Relaxed structures from a DFT study of Ti on Zr's site in a stack of orthorhombic Hf0.5Zr0.5O2 between TiN(111) electrodes

They can include metastable forms and reference structures, such as a clean host or a free molecule. Learned potentials proposed many of the starting structures, and made any amorphous part.

A periodic cell (Hf36N60O144Ti81Zr35, net moment 2.6 μB), relaxed in r2SCAN:
356
Lattice="15.1531 0 0 0 10.5307 0 -2.4378 1.1262 24.9902" pbc="T T T"
Ti 8.754 0.141 0.003
Ti 11.782 0.073 0.001
Ti 1.103 2.745 0.042
Ti 4.087 2.838 0.028
Ti 10.162 2.754 0.02
Ti 1.103 8.017 0.04
Ti 4.104 8.104 0.02
Ti 10.24 8.079 -0.001
Ti 2.673 0.162 0.082
Ti 2.662 5.421 0.073
N 10.223 6.285 1.003
N 1.119 1.013 1.144
N 10.256 1.01 1.09
N 13.261 1.042 1.095
N 4.157 1.073 1.129
N 7.184 1.077 1.055
N 2.605 3.665 1.145
N 5.65 3.711 1.081
N 8.696 3.686 1.067
N 11.729 3.653 1.067
N 14.746 3.657 1.101
N 1.119 6.28 1.141
N 4.147 6.332 1.126
N 7.177 6.335 1.07
N 13.244 6.286 1.073
N 2.609 8.931 1.148
N 8.696 8.93 1.073
N 11.747 8.906 1.096
N 14.76 8.926 1.125
N 5.658 8.972 1.101
Ti 10.217 4.567 2.247
Ti 8.694 7.177 2.233
Ti 2.625 1.936 2.342
Ti 5.659 1.943 2.279
Ti 8.691 1.921 2.274
Ti 11.744 1.917 2.275
Ti 14.75 1.905 2.323
Ti 1.122 4.543 2.33
Ti 7.186 4.545 2.263
Ti 13.25 4.526 2.277
Ti 4.146 4.563 2.33
Ti 2.624 7.196 2.344
Ti 5.663 7.214 2.27
Ti 11.739 7.181 2.264
Ti 14.749 7.162 2.324
Ti 1.11 9.814 2.332
Ti 4.16 9.831 2.327
Ti 7.185 9.821 2.268
Ti 10.218 9.824 2.304
Ti 13.252 9.789 2.295
N 5.669 0.19 3.523
N 8.709 0.169 3.51
N 7.189 2.804 3.507
N 10.221 2.793 3.512
N 13.241 2.791 3.543
N 5.665 5.445 3.518
N 8.709 5.43 3.492
N 11.729 5.418 3.511
N 10.222 8.048 3.508
N 13.237 8.049 3.547
N 7.195 8.068 3.503
N 11.738 10.685 3.532
N 14.752 0.161 3.568
N 1.108 2.793 3.578
N 4.143 2.8 3.562
N 2.625 5.422 3.576
N 14.749 5.421 3.56
N 1.107 8.057 3.577
N 4.144 8.061 3.557
N 2.626 10.69 3.575
Ti 7.204 1.02 4.728
Ti 8.716 3.679 4.727
Ti 7.186 6.299 4.711
Ti 10.217 6.324 4.741
Ti 8.71 8.937 4.727
Ti 1.124 1.033 4.843
Ti 4.136 1.037 4.797
Ti 13.216 1.015 4.798
Ti 10.222 1.052 4.76
Ti -0.406 3.677 4.785
Ti 2.643 3.685 4.832
Ti 5.66 3.666 4.768
Ti 11.716 3.667 4.781
Ti 1.128 6.298 4.836
Ti 4.138 6.29 4.806
Ti 13.21 6.277 4.787
Ti -0.407 8.943 4.795
Ti 2.642 8.942 4.826
Ti 5.672 8.942 4.758
Ti 11.72 8.928 4.792
N 5.714 1.937 5.95
N 8.711 1.907 5.941
N 10.213 4.523 5.944
N 7.198 4.551 5.888
N 5.683 7.199 5.938
N 8.706 7.17 5.927
N 10.195 9.796 5.949
N 7.19 9.854 5.908
N -0.422 1.909 6.004
N 2.649 1.887 6.023
N 11.732 1.936 5.966
N 4.167 4.531 6.006
N 1.114 4.555 6.007
N 13.189 4.575 6.001
N -0.429 7.175 5.995
N 2.638 7.156 6.003
N 11.723 7.196 5.963
N 1.103 9.817 6.007
N 4.173 9.808 5.969
N 13.187 9.837 6.003
Ti 5.736 5.422 7.012
Ti 8.695 5.387 7.04
Ti 7.21 8.116 6.993
Ti 5.664 10.733 7.032
Ti 10.229 2.716 7.13
Ti 1.103 2.807 7.146
Ti 7.255 2.847 7.064
Ti 13.265 2.85 7.093
Ti -0.452 5.409 7.117
Ti 11.638 5.485 7.082
Ti 10.223 8.005 7.117
Ti 1.092 8.071 7.147
Ti 4.207 8.088 7.118
Ti 13.252 8.111 7.091
Ti -0.475 10.672 7.128
Ti 8.701 10.675 7.077
Ti 11.636 10.754 7.089
Ti 4.226 2.781 7.156
Ti 2.657 5.37 7.184
Ti 2.681 10.605 7.19
O 5.836 9.012 8.143
O 5.847 3.693 8.19
O 7.184 6.349 8.16
O 10.023 0.988 8.433
O 1.212 1.105 8.355
O 8.732 3.611 8.429
O 1.162 6.394 8.372
O -0.584 8.76 8.448
O 8.71 8.827 8.45
O 4.255 0.938 8.486
O -0.563 3.499 8.454
O 9.984 6.248 8.458
Zr 2.683 2.259 9.554
Zr 10.4 4.458 9.599
Zr 0.721 4.731 9.587
Zr 2.628 7.551 9.572
Zr 10.406 9.783 9.598
Zr 0.701 9.991 9.583
Ti 8.087 1.901 9.744
Zr 13.13 1.754 9.832
Zr 13.091 7.046 9.838
Zr 8.073 7.13 9.791
Zr 4.864 9.684 9.8
Zr 4.967 4.415 9.872
O 6.662 0.603 10.651
O 6.615 3.199 10.737
O 11.728 3.206 10.692
O 6.638 5.853 10.702
O 6.613 8.445 10.706
O 11.706 8.486 10.707
O 11.722 0.581 10.791
O 11.694 5.838 10.797
O 1.77 0.73 11.007
O 1.387 3.283 10.976
O -0.826 5.586 11.038
O 1.761 5.988 11.033
O 1.33 8.562 11.017
O 9.194 0.502 11.105
O 9.188 3.168 11.149
O 9.155 5.798 11.064
O -0.815 10.839 11.075
O 4.003 2.922 11.16
O 3.96 8.187 11.236
O 9.174 8.402 11.157
O -1.108 2.838 11.429
O 14.005 8.085 11.463
O 4.369 5.45 11.635
O 4.364 10.727 11.593
Hf 7.734 9.797 11.918
Hf 5.559 1.808 11.988
Hf 10.534 1.853 12.012
Hf 12.889 4.428 12.033
Hf 7.74 4.464 11.962
Hf 5.506 7.096 12.032
Hf 10.571 7.123 12.057
Hf 12.885 9.706 12.051
Hf 0.477 1.805 12.206
Hf 2.702 4.456 12.181
Hf 0.462 7.073 12.217
Hf 2.701 9.72 12.164
O 11.886 0.638 13.3
O 6.891 0.681 13.26
O 6.458 3.308 13.27
O 11.505 3.285 13.273
O 6.887 5.948 13.27
O 11.897 5.905 13.298
O 11.505 8.547 13.286
O 6.449 8.59 13.254
O 1.426 3.18 13.473
O 1.76 5.809 13.502
O 1.418 8.444 13.491
O 1.759 11.081 13.49
O 9.524 1.386 13.8
O 8.838 4.011 13.771
O 9.521 6.637 13.787
O 8.836 9.282 13.761
O -0.62 1.294 13.914
O 4.526 1.415 13.916
O -1.265 3.987 13.857
O 3.772 3.967 13.937
O -0.618 6.556 13.929
O 4.526 6.689 13.938
O 3.764 9.239 13.943
O -1.27 9.257 13.876
Zr 12.872 2.219 14.606
Zr 7.833 2.251 14.571
Zr 5.462 4.879 14.565
Zr 10.502 4.851 14.586
Zr 7.823 7.529 14.552
Zr 12.884 7.491 14.621
Zr 5.449 10.146 14.558
Zr 10.487 10.126 14.585
Zr 2.839 2.177 14.729
Zr 2.824 7.45 14.738
Zr 0.384 4.802 14.761
Zr 0.39 10.075 14.756
O 6.47 8.761 15.848
O 6.859 0.852 15.861
O 11.876 0.86 15.892
O 6.476 3.499 15.854
O 11.512 3.487 15.869
O 6.866 6.118 15.859
O 11.876 6.122 15.883
O 11.51 8.757 15.87
O 1.759 0.87 16.012
O 1.425 3.493 16.035
O 1.758 6.136 16.02
O 1.419 8.76 16.042
O 8.864 8.092 16.342
O -1.233 2.816 16.398
O 8.867 2.826 16.357
O 4.439 5.439 16.369
O 9.497 5.438 16.378
O -1.24 8.076 16.414
O 4.436 10.707 16.371
O 9.487 10.713 16.379
O 3.82 2.817 16.462
O -0.63 5.449 16.495
O 3.816 8.085 16.464
O -0.63 10.715 16.493
Hf 5.501 1.901 17.108
Hf 10.509 1.906 17.137
Hf 7.828 4.532 17.13
Hf 5.498 7.166 17.099
Hf 10.51 7.176 17.122
Hf 7.818 9.801 17.125
Hf 12.853 4.526 17.162
Hf 2.801 4.55 17.222
Hf 2.801 9.815 17.223
Hf 12.849 9.796 17.165
Hf 0.41 1.907 17.257
Hf 0.411 7.172 17.269
O 6.496 3.243 18.409
O 11.499 3.276 18.433
O 6.827 5.887 18.43
O 11.855 5.908 18.437
O 6.481 8.514 18.419
O 11.497 8.535 18.429
O 6.825 11.153 18.444
O 1.74 5.825 18.527
O 1.742 11.096 18.52
O 11.848 11.168 18.451
O 1.43 3.198 18.59
O 1.434 8.464 18.594
O 4.438 1.357 18.799
O 4.434 6.623 18.782
O 9.472 1.395 18.887
O -1.271 3.989 18.91
O 3.819 3.969 18.929
O 8.828 4.005 18.93
O 9.471 6.643 18.865
O 3.817 9.24 18.937
O -1.272 9.258 18.913
O 8.828 9.274 18.892
O -0.628 1.357 19.008
O -0.626 6.623 19.016
Zr 7.828 2.233 19.74
Zr 12.858 2.252 19.719
Zr 5.449 4.874 19.667
Zr 10.477 4.899 19.693
Zr 7.831 7.483 19.701
Zr 12.852 7.521 19.715
Zr 5.437 10.152 19.686
Zr 10.461 10.154 19.705
Zr 2.868 2.17 19.774
Zr 0.373 4.817 19.791
Zr 2.883 7.433 19.777
Zr 0.377 10.084 19.784
O 1.693 0.955 21.043
O 6.423 3.552 21.003
O 11.406 3.546 21.058
O 4.196 5.773 21.118
O 1.7 6.218 21.057
O 6.762 6.154 21.096
O 11.875 6.177 21.059
O 6.416 8.79 21.064
O 11.433 8.821 21.055
O 4.18 11.033 21.139
O 6.733 11.431 21.103
O 11.896 11.448 21.084
O 1.401 3.595 21.239
O 1.391 8.857 21.239
O 8.913 8.202 21.333
O -1.269 2.978 21.406
O 3.859 3.084 21.431
O 9.397 5.622 21.38
O -1.262 8.241 21.406
O 3.852 8.334 21.439
O 9.413 10.911 21.368
O 8.838 2.926 21.479
O -0.724 5.523 21.49
O -0.711 10.79 21.49
Hf 7.885 9.803 22.12
Hf 0.273 1.942 22.173
Hf 5.327 1.997 22.218
Hf 7.87 4.619 22.168
Hf 2.843 4.736 22.231
Hf 0.265 7.194 22.185
Hf 5.343 7.227 22.218
Hf 2.823 9.966 22.22
Hf 10.481 2.01 22.264
Hf 12.783 4.642 22.277
Hf 10.462 7.259 22.273
Hf 12.804 9.893 22.261
O 12.209 3.034 23.624
O 11.087 5.648 23.586
O 4.615 5.681 23.615
O 12.232 8.306 23.625
O 10.986 10.941 23.621
O 6.351 3.046 23.665
O 1.64 5.742 23.674
O 1.636 11.022 23.662
O 4.75 11.062 23.652
O 7.776 10.993 23.772
O 0.213 3.046 23.856
O 0.225 8.322 23.857
Ti 10.792 3.919 24.921
Ti 4.738 4.007 24.924
Ti 9.322 6.496 24.918
Ti 6.202 6.569 24.929
Ti 10.851 9.192 24.937
Ti 4.691 9.277 24.923
Ti 3.219 1.292 24.987
Ti 12.335 1.288 24.965
Ti 3.234 6.588 24.97
Ti 12.35 6.561 24.952

A periodic cell (Hf36N60O144Ti81Zr35, net moment 2.5 μB), relaxed in r2SCAN:
356
Lattice="15.1531 0 0 0 10.5307 0 -2.4378 1.1262 24.9902" pbc="T T T"
Ti 8.751 0.137 0.003
Ti 11.78 0.069 0.002
Ti 1.102 2.741 0.043
Ti 4.085 2.835 0.028
Ti 10.16 2.751 0.02
Ti 1.101 8.013 0.041
Ti 4.102 8.1 0.02
Ti 10.238 8.075 -0.002
Ti 2.671 0.158 0.083
Ti 2.659 5.417 0.074
N 10.22 6.281 1.003
N 1.117 1.008 1.144
N 10.254 1.007 1.091
N 13.259 1.038 1.096
N 4.155 1.069 1.129
N 7.182 1.073 1.056
N 11.727 3.65 1.067
N 2.603 3.661 1.145
N 5.648 3.707 1.081
N 8.694 3.682 1.067
N 14.744 3.652 1.102
N 1.117 6.276 1.142
N 4.144 6.328 1.127
N 7.175 6.331 1.07
N 13.242 6.282 1.073
N 2.607 8.927 1.149
N 8.694 8.926 1.073
N 11.745 8.902 1.096
N 14.758 8.922 1.126
N 5.656 8.968 1.102
Ti 10.215 4.563 2.247
Ti 8.692 7.173 2.234
Ti 2.623 1.932 2.342
Ti 5.657 1.939 2.279
Ti 8.688 1.917 2.275
Ti 11.742 1.913 2.275
Ti 14.748 1.901 2.323
Ti 1.12 4.538 2.331
Ti 7.184 4.541 2.264
Ti 13.248 4.522 2.278
Ti 4.144 4.559 2.33
Ti 2.622 7.192 2.345
Ti 5.661 7.21 2.271
Ti 11.736 7.177 2.265
Ti 14.747 7.158 2.325
Ti 1.108 9.81 2.333
Ti 4.158 9.826 2.327
Ti 7.183 9.817 2.269
Ti 10.216 9.82 2.305
Ti 13.25 9.785 2.296
N 5.667 0.185 3.523
N 8.707 0.165 3.511
N 7.187 2.8 3.507
N 10.219 2.789 3.512
N 13.239 2.787 3.543
N 5.663 5.441 3.518
N 8.707 5.426 3.492
N 11.726 5.415 3.511
N 10.22 8.045 3.508
N 13.235 8.045 3.548
N 7.192 8.064 3.503
N 11.736 10.682 3.533
N 1.106 2.788 3.579
N 4.141 2.795 3.563
N 2.623 5.418 3.577
N 14.747 5.417 3.561
N 1.105 8.053 3.578
N 4.142 8.056 3.558
N 2.624 10.686 3.576
N 14.75 10.687 3.569
Ti 7.202 1.016 4.729
Ti 8.714 3.676 4.727
Ti 7.183 6.294 4.712
Ti 10.215 6.32 4.742
Ti 8.709 8.933 4.727
Ti 1.122 1.028 4.843
Ti 4.134 1.032 4.796
Ti 10.22 1.048 4.76
Ti 13.214 1.01 4.799
Ti -0.408 3.673 4.786
Ti 2.641 3.681 4.833
Ti 5.659 3.662 4.768
Ti 11.714 3.663 4.781
Ti 1.126 6.294 4.838
Ti 4.136 6.285 4.807
Ti 13.208 6.274 4.787
Ti -0.409 8.938 4.796
Ti 2.64 8.938 4.827
Ti 5.67 8.937 4.758
Ti 11.718 8.924 4.793
N 5.712 1.933 5.949
N 8.71 1.903 5.941
N 7.197 4.547 5.889
N 10.211 4.519 5.944
N 5.68 7.194 5.939
N 8.704 7.167 5.928
N 7.188 9.85 5.908
N 10.194 9.793 5.949
N -0.424 1.904 6.005
N 2.647 1.882 6.023
N 11.73 1.932 5.966
N 4.166 4.526 6.008
N 1.112 4.55 6.008
N 13.187 4.572 6.001
N -0.431 7.17 5.996
N 2.636 7.151 6.005
N 11.721 7.192 5.964
N 1.101 9.812 6.008
N 4.171 9.804 5.969
N 13.185 9.833 6.004
Ti 5.736 5.418 7.012
Ti 8.693 5.385 7.041
Ti 7.208 8.111 6.994
Ti 5.661 10.729 7.031
Ti 10.227 2.714 7.13
Ti 1.101 2.802 7.147
Ti 7.254 2.841 7.063
Ti 13.263 2.845 7.092
Ti -0.454 5.404 7.118
Ti 11.637 5.481 7.083
Ti 10.222 8.004 7.118
Ti 1.09 8.066 7.149
Ti 4.205 8.084 7.118
Ti 13.249 8.107 7.092
Ti -0.477 10.669 7.13
Ti 8.7 10.67 7.079
Ti 11.635 10.752 7.091
Ti 4.223 2.776 7.153
Ti 2.655 5.365 7.186
Ti 2.679 10.598 7.191
O 5.835 9.009 8.142
O 5.846 3.687 8.19
O 7.183 6.345 8.161
O 10.02 0.987 8.435
O 1.211 1.1 8.355
O 8.732 3.607 8.43
O 1.158 6.389 8.375
O 4.254 0.936 8.486
O -0.566 3.492 8.456
O 9.98 6.245 8.46
O -0.587 8.751 8.453
O 8.71 8.824 8.451
Zr 2.683 2.252 9.551
Zr 10.4 4.456 9.601
Zr 0.717 4.727 9.587
Zr 2.628 7.546 9.572
Zr 10.41 9.782 9.597
Zr 0.699 9.986 9.583
Ti 8.091 1.895 9.742
Zr 13.131 1.75 9.828
Zr 13.094 7.049 9.836
Zr 8.077 7.127 9.791
Zr 4.864 9.678 9.801
Zr 4.977 4.414 9.873
O 6.664 0.599 10.652
O 6.618 3.197 10.737
O 11.729 3.204 10.691
O 6.64 5.849 10.703
O 6.613 8.441 10.706
O 11.707 8.485 10.709
O 11.723 0.578 10.794
O 11.696 5.836 10.796
O 1.768 0.726 11.006
O 1.394 3.28 10.974
O -0.825 5.585 11.039
O 1.762 5.981 11.033
O 1.331 8.557 11.017
O 9.19 3.164 11.148
O 9.157 5.793 11.065
O -0.814 10.836 11.076
O 9.196 11.028 11.107
O 4.008 2.922 11.151
O 3.961 8.184 11.236
O 9.175 8.396 11.16
O -1.104 2.837 11.427
O 14.006 8.083 11.468
O 4.368 5.448 11.633
O 4.362 10.726 11.59
Hf 7.735 9.794 11.918
Hf 5.561 1.804 11.987
Hf 10.536 1.849 12.013
Hf 12.891 4.425 12.032
Hf 7.744 4.46 11.964
Hf 5.507 7.093 12.033
Hf 10.574 7.12 12.056
Hf 12.886 9.704 12.052
Hf 0.477 1.803 12.204
Hf 2.703 4.453 12.184
Hf 0.463 7.069 12.217
Hf 2.702 9.716 12.163
O 11.887 0.636 13.302
O 6.891 0.677 13.26
O 6.46 3.304 13.27
O 11.508 3.282 13.273
O 6.888 5.944 13.27
O 11.9 5.902 13.298
O 11.506 8.544 13.288
O 6.451 8.586 13.254
O 1.428 3.176 13.472
O 1.762 5.805 13.503
O 1.419 8.441 13.491
O 1.761 11.078 13.49
O 9.524 1.382 13.8
O 8.841 4.007 13.771
O 9.523 6.633 13.788
O 8.837 9.279 13.764
O -0.619 1.291 13.913
O 4.526 1.411 13.914
O -1.263 3.984 13.856
O 3.776 3.962 13.935
O -0.615 6.553 13.931
O 4.527 6.685 13.937
O 3.767 9.235 13.941
O -1.269 9.255 13.879
Zr 7.834 2.247 14.571
Zr 12.874 2.216 14.606
Zr 10.505 4.848 14.586
Zr 5.464 4.875 14.566
Zr 7.826 7.526 14.553
Zr 12.886 7.488 14.621
Zr 5.45 10.142 14.558
Zr 10.489 10.123 14.586
Zr 2.84 2.173 14.729
Zr 2.825 7.447 14.738
Zr 0.384 4.798 14.763
Zr 0.392 10.072 14.756
O 6.471 8.758 15.848
O 6.86 0.849 15.861
O 11.878 0.857 15.893
O 6.479 3.496 15.855
O 11.514 3.484 15.869
O 6.868 6.114 15.86
O 11.878 6.119 15.883
O 11.511 8.754 15.872
O 1.76 0.867 16.012
O 1.428 3.49 16.035
O 1.759 6.133 16.021
O 1.421 8.758 16.043
O 8.866 8.088 16.343
O -1.231 2.813 16.397
O 8.869 2.823 16.357
O 4.441 5.435 16.368
O 9.499 5.435 16.378
O -1.239 8.073 16.415
O 4.437 10.704 16.369
O 9.489 10.71 16.38
O 3.822 2.814 16.461
O -0.628 5.446 16.496
O 3.818 8.083 16.463
O -0.628 10.712 16.493
Hf 5.502 1.897 17.109
Hf 10.511 1.902 17.139
Hf 7.83 4.528 17.131
Hf 5.5 7.162 17.099
Hf 10.512 7.173 17.123
Hf 7.819 9.797 17.125
Hf 2.803 4.547 17.222
Hf 12.854 4.522 17.164
Hf 2.803 9.811 17.224
Hf 12.851 9.793 17.166
Hf 0.411 1.904 17.258
Hf 0.413 7.169 17.27
O 6.498 3.239 18.409
O 11.501 3.272 18.433
O 6.828 5.883 18.43
O 11.857 5.904 18.438
O 6.483 8.51 18.419
O 11.498 8.531 18.43
O 6.826 11.149 18.445
O 1.741 5.821 18.528
O 1.743 11.092 18.52
O 11.849 11.164 18.452
O 1.432 3.194 18.59
O 1.436 8.46 18.595
O 4.438 1.353 18.798
O 4.434 6.619 18.782
O 9.473 1.391 18.887
O -1.269 3.985 18.911
O 3.821 3.964 18.928
O 8.831 4.001 18.93
O 9.472 6.639 18.865
O 3.819 9.236 18.936
O -1.269 9.254 18.913
O 8.83 9.27 18.891
O -0.627 1.354 19.008
O -0.624 6.619 19.017
Zr 7.83 2.229 19.742
Zr 12.86 2.248 19.72
Zr 5.451 4.87 19.668
Zr 10.479 4.896 19.694
Zr 7.833 7.479 19.701
Zr 12.854 7.517 19.717
Zr 5.439 10.148 19.687
Zr 10.463 10.15 19.706
Zr 2.869 2.166 19.775
Zr 0.376 4.813 19.792
Zr 2.885 7.428 19.779
Zr 0.379 10.08 19.785
O 1.695 0.95 21.043
O 6.425 3.548 21.003
O 11.408 3.543 21.058
O 4.197 5.771 21.117
O 1.702 6.214 21.058
O 6.763 6.15 21.096
O 11.876 6.173 21.059
O 6.417 8.786 21.064
O 11.435 8.817 21.055
O 4.181 11.031 21.138
O 6.734 11.427 21.104
O 11.897 11.444 21.085
O 1.403 3.59 21.24
O 1.392 8.853 21.24
O 8.915 8.199 21.332
O -1.267 2.974 21.407
O 3.862 3.082 21.43
O 9.398 5.618 21.379
O -1.261 8.237 21.408
O 3.854 8.331 21.438
O 9.414 10.908 21.368
O 8.84 2.923 21.478
O -0.723 5.519 21.49
O -0.71 10.786 21.489
Hf 7.887 9.799 22.121
Hf 0.275 1.937 22.175
Hf 5.327 1.994 22.22
Hf 7.872 4.616 22.169
Hf 2.845 4.733 22.233
Hf 0.267 7.189 22.186
Hf 5.344 7.224 22.219
Hf 2.825 9.962 22.221
Hf 10.483 2.007 22.266
Hf 12.784 4.638 22.277
Hf 10.464 7.257 22.275
Hf 12.805 9.889 22.262
O 12.207 3.03 23.624
O 11.086 5.644 23.587
O 4.612 5.676 23.615
O 12.229 8.302 23.625
O 10.985 10.937 23.622
O 6.351 3.043 23.665
O 1.638 5.739 23.674
O 1.634 11.019 23.661
O 4.748 11.057 23.651
O 7.774 10.99 23.772
O 0.211 3.042 23.856
O 0.222 8.318 23.858
Ti 10.79 3.915 24.921
Ti 4.737 4.002 24.924
Ti 9.32 6.492 24.918
Ti 6.2 6.566 24.928
Ti 10.849 9.188 24.937
Ti 4.689 9.273 24.923
Ti 3.217 1.288 24.987
Ti 12.333 1.283 24.966
Ti 3.232 6.584 24.97
Ti 12.348 6.556 24.954
